Relaxed structures from a DFT study of these cases:
- a 2-atom Co cluster on 4H-SiC(0001), with one H on each top Si atom
- a single Co adatom on 4H-SiC(0001), with one H on each top Si atom
- a 3-atom Co cluster on 4H-SiC(0001), with one H on each top Si atom

They can include metastable forms and reference structures, such as a clean host or a free molecule. Learned potentials proposed many of the starting structures, and made any amorphous part.

A slab (C48Co2H24Si48, net moment 2 μB), relaxed in PBEsol with the first 36 atoms held:
122
Lattice="10.6518 0 0 -5.3259 9.2248 0 0 0 29.3" pbc="T T F"
H 0 0 2
H 5.326 0 2
H 2.663 1.537 2
H 7.989 1.537 2
H 0 3.075 2
H 5.326 3.075 2
H -2.663 4.612 2
H 2.663 4.612 2
H 0 6.15 2
H 5.326 6.15 2
H -2.663 7.687 2
H 2.663 7.687 2
C 0 0 3.098
C 5.326 0 3.098
C 2.663 1.537 3.098
C 7.989 1.537 3.098
C 0 3.075 3.098
C 5.326 3.075 3.098
C -2.663 4.612 3.098
C 2.663 4.612 3.098
C 0 6.15 3.098
C 5.326 6.15 3.098
C -2.663 7.687 3.098
C 2.663 7.687 3.098
Si 3.551 0 3.729
Si 8.876 0 3.729
Si 0.888 1.537 3.729
Si 6.214 1.537 3.729
Si -1.775 3.075 3.729
Si 3.551 3.075 3.729
Si 0.888 4.612 3.729
Si 6.214 4.612 3.729
Si -1.775 6.15 3.729
Si 3.551 6.15 3.729
Si -4.438 7.687 3.729
Si 0.888 7.687 3.729
C 8.872 0.002 5.619
C 0.883 1.536 5.612
C 6.214 1.538 5.62
C 3.554 3.079 5.612
C 8.872 3.074 5.619
C 0.89 4.609 5.619
C 6.214 4.617 5.619
C -1.773 6.145 5.618
C 3.554 6.154 5.619
C -4.438 7.687 5.62
C 0.891 7.683 5.618
C -1.774 9.223 5.613
Si 10.646 0 6.245
Si 2.662 1.54 6.227
Si -0.005 3.072 6.245
Si 5.329 3.08 6.245
Si 2.668 4.616 6.245
Si 0.002 6.146 6.249
Si -2.659 7.683 6.242
Si 0.002 9.219 6.242
Si 7.987 1.539 6.258
Si 7.987 4.611 6.255
Si 5.326 6.152 6.258
Si 2.666 7.688 6.255
C 10.647 0 8.128
C 2.659 1.544 8.097
C -0.01 3.071 8.128
C 5.329 3.08 8.128
C 2.671 4.619 8.128
C 7.984 4.609 8.146
C 0.004 6.144 8.134
C -2.657 7.682 8.124
C 2.669 7.69 8.146
C 0.002 9.217 8.123
C 7.988 1.54 8.153
C 5.325 6.152 8.153
Si 1.778 0.003 8.723
Si 4.434 1.536 8.723
Si 1.769 3.086 8.735
Si 7.099 -0.001 8.779
Si -0.885 1.533 8.786
Si 7.093 3.074 8.795
Si -0.89 4.609 8.773
Si 4.441 4.608 8.786
Si -3.548 6.152 8.779
Si 1.78 6.151 8.773
Si -0.883 7.681 8.765
Si 4.444 7.694 8.795
C 1.767 0.002 10.567
C 4.441 1.545 10.567
C 1.751 3.117 10.614
C 9.765 1.53 10.696
C 7.087 3.074 10.713
C -0.894 4.607 10.665
C 4.444 4.608 10.697
C -3.544 6.157 10.678
C 1.784 6.153 10.665
C -0.875 7.666 10.676
C 4.447 7.699 10.713
C 1.766 9.222 10.678
Si 2.632 1.592 11.158
Si -2.655 7.709 11.25
Si 0.051 0.012 11.287
Si 5.303 0.004 11.25
Si 7.982 1.529 11.314
Si 5.291 3.036 11.288
Si 0.001 3.079 11.29
Si -2.661 4.618 11.303
Si 2.659 4.613 11.29
Si 0.011 6.131 11.286
Si 5.337 6.151 11.314
Si 2.657 7.689 11.303
Co 2.09 0.103 12.665
Co 4.195 1.319 12.662
H 7.992 1.51 12.815
H 0.034 3.1 12.79
H -2.641 4.637 12.806
H 2.624 4.596 12.79
H 0.015 6.123 12.789
H 5.349 6.134 12.815
H 2.631 7.681 12.806
H 0.325 0.034 12.872
H 5.416 0.229 12.883
H 5.135 2.81 12.873
H -2.906 7.724 12.882
H 3.102 0.786 13.767

A slab (C48Co2H24Si48, net moment 2 μB), relaxed in rev-vdW-DF2 with the first 36 atoms held:
122
Lattice="10.6518 0 0 -5.3259 9.2248 0 0 0 29.3" pbc="T T F"
H 0 0 2
H 5.326 0 2
H 2.663 1.537 2
H 7.989 1.537 2
H 0 3.075 2
H 5.326 3.075 2
H -2.663 4.612 2
H 2.663 4.612 2
H 0 6.15 2
H 5.326 6.15 2
H -2.663 7.687 2
H 2.663 7.687 2
C 0 0 3.098
C 5.326 0 3.098
C 2.663 1.537 3.098
C 7.989 1.537 3.098
C 0 3.075 3.098
C 5.326 3.075 3.098
C -2.663 4.612 3.098
C 2.663 4.612 3.098
C 0 6.15 3.098
C 5.326 6.15 3.098
C -2.663 7.687 3.098
C 2.663 7.687 3.098
Si 3.551 0 3.729
Si 8.876 0 3.729
Si 0.888 1.537 3.729
Si 6.214 1.537 3.729
Si -1.775 3.075 3.729
Si 3.551 3.075 3.729
Si 0.888 4.612 3.729
Si 6.214 4.612 3.729
Si -1.775 6.15 3.729
Si 3.551 6.15 3.729
Si -4.438 7.687 3.729
Si 0.888 7.687 3.729
C 8.873 0.001 5.626
C 0.884 1.537 5.62
C 6.214 1.538 5.627
C 3.553 3.078 5.62
C 8.873 3.075 5.626
C 0.889 4.61 5.626
C 6.214 4.616 5.626
C -1.773 6.146 5.625
C 3.553 6.153 5.626
C -4.438 7.687 5.627
C 0.891 7.684 5.625
C -1.774 9.223 5.62
Si 2.662 1.54 6.244
Si 10.647 0 6.257
Si 7.988 1.539 6.268
Si -0.004 3.073 6.258
Si 5.329 3.079 6.257
Si 2.667 4.615 6.258
Si 7.988 4.611 6.266
Si 0.002 6.147 6.261
Si 5.326 6.152 6.268
Si -2.66 7.684 6.255
Si 2.665 7.688 6.266
Si 0.002 9.22 6.255
C 10.647 0 8.146
C 2.66 1.543 8.122
C -0.008 3.072 8.147
C 5.329 3.079 8.146
C 2.669 4.618 8.147
C -2.658 7.683 8.143
C 0.002 9.218 8.143
C 7.988 1.539 8.167
C 7.985 4.61 8.161
C 0.003 6.145 8.153
C 5.325 6.152 8.167
C 2.667 7.689 8.161
Si 1.777 0.002 8.752
Si 7.1 -0.001 8.8
Si -0.886 1.534 8.804
Si 4.436 1.537 8.752
Si 1.77 3.084 8.766
Si 7.096 3.074 8.812
Si -0.89 4.61 8.796
Si 4.44 4.609 8.804
Si -3.549 6.151 8.8
Si 1.779 6.15 8.796
Si -0.884 7.682 8.789
Si 4.442 7.692 8.811
C 4.446 1.547 10.607
C -3.563 9.224 10.607
C 9.765 1.533 10.719
C 1.755 3.11 10.652
C 7.092 3.074 10.732
C -0.893 4.609 10.694
C 4.442 4.61 10.719
C -3.545 6.155 10.703
C 1.782 6.153 10.694
C -0.878 7.67 10.705
C 4.444 7.695 10.732
C 1.769 9.223 10.703
Si 2.637 1.584 11.222
Si 0.039 0.009 11.315
Si 5.308 0.004 11.29
Si 7.984 1.53 11.344
Si 5.299 3.046 11.315
Si 0.002 3.078 11.326
Si -2.661 4.618 11.335
Si 2.659 4.613 11.326
Si 0.009 6.135 11.323
Si 5.335 6.151 11.344
Si -2.657 7.706 11.29
Si 2.658 7.689 11.335
Co 4.192 1.307 12.749
Co 2.1 0.099 12.751
H 7.996 1.515 12.842
H 0.024 3.097 12.823
H -2.648 4.633 12.835
H 2.631 4.603 12.823
H 0.011 6.131 12.823
H 5.342 6.133 12.842
H 2.639 7.685 12.836
H 0.263 0.023 12.883
H 5.439 0.184 12.907
H 5.175 2.858 12.884
H -2.879 7.682 12.906
H 3.111 0.766 13.874

A slab (C48Co3H24Si48, net moment 3 μB), relaxed in r2SCAN+rVV10 with the first 36 atoms held:
123
Lattice="10.6518 0 0 -5.3259 9.2248 0 0 0 29.3" pbc="T T F"
H 0 0 2
H 5.326 0 2
H 2.663 1.537 2
H 7.989 1.537 2
H 0 3.075 2
H 5.326 3.075 2
H -2.663 4.612 2
H 2.663 4.612 2
H 0 6.15 2
H 5.326 6.15 2
H -2.663 7.687 2
H 2.663 7.687 2
C 0 0 3.098
C 5.326 0 3.098
C 2.663 1.537 3.098
C 7.989 1.537 3.098
C 0 3.075 3.098
C 5.326 3.075 3.098
C -2.663 4.612 3.098
C 2.663 4.612 3.098
C 0 6.15 3.098
C 5.326 6.15 3.098
C -2.663 7.687 3.098
C 2.663 7.687 3.098
Si 3.551 0 3.729
Si 8.876 0 3.729
Si 0.888 1.537 3.729
Si 6.214 1.537 3.729
Si -1.775 3.075 3.729
Si 3.551 3.075 3.729
Si 0.888 4.612 3.729
Si 6.214 4.612 3.729
Si -1.775 6.15 3.729
Si 3.551 6.15 3.729
Si -4.438 7.687 3.729
Si 0.888 7.687 3.729
C 3.554 0.007 5.619
C 0.892 1.544 5.619
C 6.218 1.531 5.619
C -1.772 3.068 5.619
C 3.552 3.076 5.62
C 0.88 4.613 5.619
C 6.217 4.607 5.609
C -1.776 6.15 5.62
C 3.545 6.15 5.609
C -4.435 7.692 5.609
C 0.88 7.686 5.619
C 3.551 9.223 5.62
Si 0.006 0.007 6.24
Si 5.332 3.067 6.24
Si -2.659 4.604 6.24
Si 2.654 4.614 6.24
Si 5.326 6.15 6.218
Si -2.659 7.696 6.24
Si 2.654 7.686 6.24
Si 5.326 0 6.259
Si 2.666 1.542 6.258
Si 7.992 1.533 6.258
Si 0 3.075 6.259
Si -0.004 6.15 6.258
C 0.008 0.01 8.119
C 5.334 3.065 8.119
C 2.651 4.614 8.119
C 7.994 4.601 8.119
C 5.326 6.15 8.08
C -2.658 7.699 8.119
C 2.651 7.685 8.119
C 5.326 0 8.154
C 2.666 1.542 8.152
C 7.992 1.532 8.153
C 0 3.075 8.154
C -0.005 6.15 8.152
Si 4.434 4.605 8.701
Si -3.541 6.15 8.701
Si 4.434 7.695 8.701
Si 1.777 0.002 8.779
Si -0.882 1.533 8.79
Si 4.444 1.542 8.79
Si 1.777 3.082 8.79
Si 7.102 3.074 8.779
Si -0.894 4.611 8.79
Si 1.774 6.15 8.779
Si -0.894 7.689 8.79
Si 1.777 9.218 8.79
C 4.422 4.583 10.534
C -3.517 6.15 10.534
C 4.422 7.716 10.534
C 1.78 0.007 10.692
C -0.876 1.526 10.7
C 4.45 1.549 10.7
C 1.78 3.09 10.7
C 7.106 3.068 10.692
C -0.903 4.608 10.7
C 1.767 6.15 10.692
C -0.903 7.691 10.7
C 1.78 9.209 10.7
Si 5.326 6.15 11.047
Si 5.326 0 11.315
Si 2.67 1.549 11.313
Si 7.996 1.526 11.313
Si 0 3.075 11.315
Si 5.324 3.116 11.277
Si 2.7 4.632 11.277
Si 7.954 4.635 11.278
Si -0.013 6.15 11.313
Si -2.698 7.665 11.277
Si 2.7 7.668 11.278
Si 5.325 9.183 11.278
Co 4.585 4.866 12.65
Co 4.585 7.434 12.65
Co 6.809 6.15 12.65
H 5.326 0 12.806
H 2.662 1.535 12.802
H 7.988 1.54 12.802
H 0.001 3.075 12.806
H 0.003 6.15 12.802
H 5.21 3.254 12.861
H 2.876 4.601 12.861
H -2.76 4.802 12.862
H -2.759 7.498 12.861
H 2.876 7.698 12.862
H 5.211 9.046 12.861
H 5.325 6.15 13.669

A slab (C48Co3H24Si48, net moment 3 μB), relaxed in r2SCAN+rVV10 with the first 36 atoms held:
123
Lattice="10.6518 0 0 -5.3259 9.2248 0 0 0 29.3" pbc="T T F"
H 0 0 2
H 5.326 0 2
H 2.663 1.537 2
H 7.989 1.537 2
H 0 3.075 2
H 5.326 3.075 2
H -2.663 4.612 2
H 2.663 4.612 2
H 0 6.15 2
H 5.326 6.15 2
H -2.663 7.687 2
H 2.663 7.687 2
C 0 0 3.098
C 5.326 0 3.098
C 2.663 1.537 3.098
C 7.989 1.537 3.098
C 0 3.075 3.098
C 5.326 3.075 3.098
C -2.663 4.612 3.098
C 2.663 4.612 3.098
C 0 6.15 3.098
C 5.326 6.15 3.098
C -2.663 7.687 3.098
C 2.663 7.687 3.098
Si 3.551 0 3.729
Si 8.876 0 3.729
Si 0.888 1.537 3.729
Si 6.214 1.537 3.729
Si -1.775 3.075 3.729
Si 3.551 3.075 3.729
Si 0.888 4.612 3.729
Si 6.214 4.612 3.729
Si -1.775 6.15 3.729
Si 3.551 6.15 3.729
Si -4.438 7.687 3.729
Si 0.888 7.687 3.729
C 8.877 0.001 5.62
C 0.891 1.532 5.609
C 6.206 1.538 5.619
C 3.549 3.075 5.62
C 8.871 3.075 5.609
C 0.891 4.617 5.609
C 6.206 4.612 5.619
C -1.774 6.149 5.62
C 3.554 6.157 5.619
C -4.434 7.681 5.619
C 0.892 7.693 5.619
C -1.772 9.218 5.619
Si 2.667 1.529 6.24
Si 7.98 1.539 6.24
Si 0 3.075 6.218
Si 2.667 4.621 6.24
Si 7.98 4.611 6.24
Si 0.006 6.157 6.24
Si -5.32 9.217 6.24
Si 5.326 0 6.259
Si 5.322 3.075 6.257
Si 5.326 6.15 6.259
Si -2.66 7.683 6.257
Si 2.666 7.691 6.258
C 2.668 1.526 8.119
C 7.977 1.54 8.119
C 0 3.075 8.08
C 2.668 4.625 8.119
C 7.977 4.611 8.119
C 0.009 6.16 8.119
C -5.317 9.215 8.119
C 5.326 0 8.154
C 5.321 3.075 8.152
C 5.326 6.15 8.154
C -2.66 7.682 8.152
C 2.666 7.692 8.153
Si 9.76 1.53 8.701
Si 1.785 3.075 8.701
Si -0.892 4.621 8.701
Si 7.103 0.007 8.79
Si 4.432 1.536 8.79
Si 7.1 3.075 8.779
Si 4.432 4.614 8.79
Si 7.103 6.144 8.79
Si 1.777 6.152 8.779
Si -0.882 7.683 8.79
Si 4.444 7.692 8.79
Si -3.549 9.223 8.779
C 9.748 1.508 10.534
C 1.81 3.075 10.534
C -0.904 4.642 10.535
C 7.106 0.015 10.7
C 4.424 1.534 10.7
C 7.094 3.075 10.693
C 4.424 4.617 10.7
C 7.106 6.135 10.7
C 1.78 6.157 10.693
C -0.876 7.676 10.7
C 4.45 7.699 10.7
C -3.546 9.218 10.693
Si 0.001 3.075 11.043
Si -0.001 0.041 11.277
Si 5.327 0 11.315
Si 2.629 1.559 11.277
Si 8.025 1.556 11.277
Si 5.313 3.075 11.313
Si -2.626 4.594 11.277
Si 2.629 4.591 11.277
Si -0.001 6.109 11.277
Si 5.326 6.15 11.315
Si -2.656 7.676 11.313
Si 2.67 7.699 11.313
Co -0.742 1.79 12.646
Co 1.483 3.075 12.647
Co -0.742 4.359 12.646
H 5.326 0 12.806
H 5.329 3.075 12.802
H 5.326 6.15 12.806
H -2.664 7.689 12.802
H 2.662 7.685 12.802
H 10.536 0.181 12.862
H 8.204 1.527 12.862
H 2.565 1.727 12.862
H 2.564 4.422 12.861
H -2.449 4.622 12.862
H -0.115 5.969 12.861
H -0.002 3.074 13.667

A slab (C48Co3H24Si48, net moment 3 μB), relaxed in PBEsol with the first 36 atoms held:
123
Lattice="10.6518 0 0 -5.3259 9.2248 0 0 0 29.3" pbc="T T F"
H 0 0 2
H 5.326 0 2
H 2.663 1.537 2
H 7.989 1.537 2
H 0 3.075 2
H 5.326 3.075 2
H -2.663 4.612 2
H 2.663 4.612 2
H 0 6.15 2
H 5.326 6.15 2
H -2.663 7.687 2
H 2.663 7.687 2
C 0 0 3.098
C 5.326 0 3.098
C 2.663 1.537 3.098
C 7.989 1.537 3.098
C 0 3.075 3.098
C 5.326 3.075 3.098
C -2.663 4.612 3.098
C 2.663 4.612 3.098
C 0 6.15 3.098
C 5.326 6.15 3.098
C -2.663 7.687 3.098
C 2.663 7.687 3.098
Si 3.551 0 3.729
Si 8.876 0 3.729
Si 0.888 1.537 3.729
Si 6.214 1.537 3.729
Si -1.775 3.075 3.729
Si 3.551 3.075 3.729
Si 0.888 4.612 3.729
Si 6.214 4.612 3.729
Si -1.775 6.15 3.729
Si 3.551 6.15 3.729
Si -4.438 7.687 3.729
Si 0.888 7.687 3.729
C 8.877 0.001 5.62
C 0.891 1.531 5.609
C 6.205 1.538 5.62
C 3.549 3.075 5.62
C 8.87 3.075 5.609
C 0.891 4.618 5.609
C 6.205 4.611 5.62
C -1.774 6.148 5.62
C 3.555 6.158 5.62
C -4.433 7.68 5.62
C 0.893 7.694 5.62
C -1.771 9.217 5.62
Si 2.668 1.528 6.24
Si 7.979 1.538 6.24
Si 0 3.075 6.213
Si 2.668 4.622 6.24
Si 7.979 4.611 6.24
Si 0.006 6.158 6.24
Si -5.32 9.216 6.24
Si 5.326 0 6.263
Si 5.321 3.075 6.261
Si 5.326 6.15 6.263
Si -2.66 7.683 6.261
Si 2.666 7.692 6.261
C 2.669 1.524 8.121
C 7.975 1.54 8.121
C 0 3.075 8.076
C 2.669 4.626 8.121
C 7.975 4.61 8.121
C 0.009 6.161 8.121
C -5.317 9.213 8.121
C 5.326 0 8.159
C 5.32 3.075 8.158
C 5.326 6.15 8.159
C -2.659 7.682 8.158
C 2.666 7.693 8.158
Si 9.76 1.53 8.693
Si 1.785 3.075 8.693
Si -0.892 4.62 8.693
Si 7.103 0.007 8.797
Si 4.431 1.535 8.797
Si 7.099 3.075 8.785
Si 4.431 4.614 8.797
Si 7.103 6.143 8.797
Si 1.777 6.152 8.785
Si -0.882 7.682 8.797
Si 4.444 7.692 8.797
Si -3.549 9.223 8.785
C 9.747 1.508 10.531
C 1.81 3.075 10.531
C -0.905 4.642 10.531
C 7.106 0.017 10.708
C 4.422 1.533 10.708
C 7.091 3.075 10.7
C 4.422 4.617 10.708
C 7.106 6.133 10.708
C 1.781 6.159 10.7
C -0.875 7.675 10.708
C 4.451 7.699 10.708
C -3.545 9.216 10.7
Si 0 3.075 11
Si -0.002 0.043 11.282
Si 5.326 0 11.324
Si 2.627 1.56 11.282
Si 8.027 1.557 11.282
Si 5.311 3.075 11.322
Si -2.625 4.593 11.282
Si 2.627 4.589 11.282
Si -0.002 6.107 11.282
Si 5.326 6.15 11.324
Si -2.655 7.674 11.322
Si 2.671 7.7 11.322
Co -0.743 1.787 12.616
Co 1.487 3.075 12.616
Co -0.743 4.362 12.617
H 5.326 0 12.827
H 5.326 3.075 12.824
H 5.326 6.15 12.827
H -2.663 7.687 12.824
H 2.663 7.688 12.824
H -0.121 0.23 12.892
H 8.249 1.547 12.892
H 2.525 1.757 12.892
H 2.525 4.392 12.892
H -2.403 4.602 12.892
H -0.121 5.92 12.892
H 0.001 3.074 13.572

A slab (C48Co3H24Si48, net moment 3 μB), relaxed in rev-vdW-DF2 with the first 36 atoms held:
123
Lattice="10.6518 0 0 -5.3259 9.2248 0 0 0 29.3" pbc="T T F"
H 0 0 2
H 5.326 0 2
H 2.663 1.537 2
H 7.989 1.537 2
H 0 3.075 2
H 5.326 3.075 2
H -2.663 4.612 2
H 2.663 4.612 2
H 0 6.15 2
H 5.326 6.15 2
H -2.663 7.687 2
H 2.663 7.687 2
C 0 0 3.098
C 5.326 0 3.098
C 2.663 1.537 3.098
C 7.989 1.537 3.098
C 0 3.075 3.098
C 5.326 3.075 3.098
C -2.663 4.612 3.098
C 2.663 4.612 3.098
C 0 6.15 3.098
C 5.326 6.15 3.098
C -2.663 7.687 3.098
C 2.663 7.687 3.098
Si 3.551 0 3.729
Si 8.876 0 3.729
Si 0.888 1.537 3.729
Si 6.214 1.537 3.729
Si -1.775 3.075 3.729
Si 3.551 3.075 3.729
Si 0.888 4.612 3.729
Si 6.214 4.612 3.729
Si -1.775 6.15 3.729
Si 3.551 6.15 3.729
Si -4.438 7.687 3.729
Si 0.888 7.687 3.729
C 8.877 0.001 5.627
C 0.891 1.532 5.617
C 6.206 1.538 5.626
C 3.549 3.075 5.627
C 8.871 3.075 5.617
C 0.891 4.617 5.617
C 6.206 4.611 5.626
C -1.774 6.148 5.627
C 3.554 6.157 5.626
C -4.434 7.681 5.626
C 0.892 7.693 5.626
C -1.772 9.218 5.626
Si 0 3.075 6.231
Si 5.326 0 6.273
Si 2.667 1.529 6.253
Si 7.98 1.538 6.254
Si 5.322 3.075 6.271
Si 2.667 4.621 6.253
Si 7.98 4.611 6.254
Si 5.326 6.15 6.273
Si 0.006 6.157 6.253
Si -2.66 7.683 6.271
Si 2.665 7.691 6.271
Si -5.32 9.217 6.253
C 2.668 1.525 8.141
C 7.977 1.539 8.141
C 0 3.075 8.102
C 2.668 4.624 8.141
C 7.977 4.61 8.141
C 0.008 6.159 8.141
C -5.318 9.215 8.141
C 5.326 0 8.174
C 5.321 3.075 8.172
C 5.326 6.15 8.174
C -2.66 7.682 8.172
C 2.666 7.692 8.172
Si 9.76 1.53 8.725
Si 1.784 3.075 8.725
Si -0.891 4.619 8.725
Si 7.103 0.005 8.816
Si 4.433 1.536 8.815
Si 7.099 3.075 8.805
Si 4.433 4.614 8.815
Si 7.103 6.144 8.815
Si 1.777 6.152 8.805
Si -0.883 7.683 8.815
Si 4.443 7.691 8.815
Si -3.549 9.223 8.805
C 9.748 1.508 10.572
C 1.809 3.075 10.572
C -0.904 4.641 10.572
C 7.105 0.013 10.732
C 4.425 1.533 10.732
C 7.094 3.075 10.725
C 4.425 4.616 10.732
C 7.105 6.136 10.732
C 1.779 6.157 10.725
C -0.877 7.678 10.732
C 4.449 7.697 10.732
C -3.546 9.218 10.725
Si 0 3.075 11.075
Si -0.002 0.036 11.317
Si 2.633 1.557 11.316
Si 8.022 1.554 11.317
Si -2.63 4.596 11.317
Si 2.633 4.592 11.316
Si -0.002 6.113 11.316
Si 5.326 0 11.355
Si 5.314 3.075 11.353
Si 5.326 6.15 11.355
Si -2.657 7.677 11.353
Si 2.669 7.698 11.354
Co -0.744 1.786 12.701
Co 1.488 3.075 12.702
Co -0.744 4.362 12.701
H 5.326 0 12.856
H 10.542 0.179 12.912
H 8.199 1.531 12.913
H 2.563 1.722 12.912
H 5.33 3.075 12.852
H 2.563 4.428 12.912
H -2.453 4.618 12.912
H -0.11 5.97 12.912
H 5.326 6.15 12.856
H -2.665 7.691 12.852
H 2.661 7.684 12.853
H -0.001 3.075 13.676
